Relaxed structures: Pm-3m LaSn3(100) on Fm-3m KBr(100)

1 cell of LaSn3(100) on 1 of KBr(100), with [001] along [011]; the film is strained by −3.2% and −3.2% in the plane and +3.8% along its normal. The learned potential PET-MAD placed the film on the substrate, for up to three pairs of terminations. DFT then relaxed up to 6 Å on each side of the interface, with the rest of the substrate held and the rest of the film rigid, and the same atoms of each slab alone.

The interface (6 Br, 6 K, 3 La and 9 Sn atoms), relaxed in r2SCAN+rVV10:
24
Lattice="4.6282 0 0 0 4.6282 0 0 0 46.08" pbc="T T F"
K 2.315 2.314 6.999
Br 0 4.626 6.982
K 0.012 0.008 10.253
Br 2.309 2.313 10.263
Br 0 0 13.534
K 2.314 2.314 13.534
K 0 0 16.806
Br 2.314 2.314 16.806
K 2.316 2.298 20.087
Br 0.002 4.612 20.072
K 0.011 4.588 23.299
Br 2.324 2.273 23.41
La 2.323 2.262 26.676
Sn 0.009 4.575 26.671
Sn 0.009 2.259 29.043
Sn 2.323 4.573 29.043
La 2.323 2.256 31.493
Sn 0.009 4.57 31.493
Sn 0.009 2.256 33.974
Sn 2.323 4.57 33.974
La 2.322 2.256 36.312
Sn 0.01 4.569 37.037
Sn 0.015 2.262 39.176
Sn 2.324 4.586 39.167

The strained slab of Pm-3m LaSn3(100) alone (3 La and 9 Sn atoms), relaxed in r2SCAN+rVV10:
12
Lattice="4.6282 0 0 0 4.6282 0 0 0 25.6" pbc="T T F"
Sn 0.011 4.566 6.361
La 2.325 2.252 6.607
Sn 0.013 2.251 8.906
Sn 2.328 4.565 8.906
La 2.329 2.25 11.342
Sn 0.014 4.564 11.342
Sn 0.014 2.25 13.822
Sn 2.329 4.564 13.822
La 2.328 2.25 16.161
Sn 0.016 4.563 16.885
Sn 0.021 2.256 19.024
Sn 2.33 4.58 19.016

The interface (6 Br, 6 K, 3 La and 9 Sn atoms), relaxed in r2SCAN+rVV10:
24
Lattice="4.6282 0 0 0 4.6282 0 0 0 46.08" pbc="T T F"
K 2.315 2.314 7.028
Br 0 4.626 7.011
K 0.012 0.008 10.282
Br 2.309 2.313 10.292
Br 0 0 13.562
K 2.314 2.314 13.562
K 0 0 16.835
Br 2.314 2.314 16.835
K 2.33 2.312 20.088
Br 0.016 4.625 20.098
Br 2.348 2.303 23.328
K 0.034 4.617 23.354
Sn 0.037 2.304 26.706
Sn 2.351 4.616 26.706
Sn 2.352 2.3 28.986
La 0.037 4.614 29.484
Sn 0.037 2.299 31.822
Sn 2.351 4.613 31.822
Sn 2.351 2.299 34.303
La 0.037 4.613 34.303
Sn 0.037 2.303 36.702
Sn 2.349 4.62 36.704
Sn 2.336 2.292 39.055
La 0.024 4.61 39.052

The strained slab of Pm-3m LaSn3(100) alone (3 La and 9 Sn atoms), relaxed in r2SCAN+rVV10:
12
Lattice="4.6282 0 0 0 4.6282 0 0 0 25.6" pbc="T T F"
Sn 0.04 2.303 6.668
Sn 2.355 4.613 6.663
Sn 2.354 2.295 8.974
La 0.041 4.61 9.436
Sn 0.04 2.295 11.781
Sn 2.354 4.609 11.781
Sn 2.354 2.295 14.262
La 0.04 4.609 14.262
Sn 0.039 2.299 16.661
Sn 2.351 4.615 16.663
Sn 2.338 2.287 19.014
La 0.026 4.605 19.011
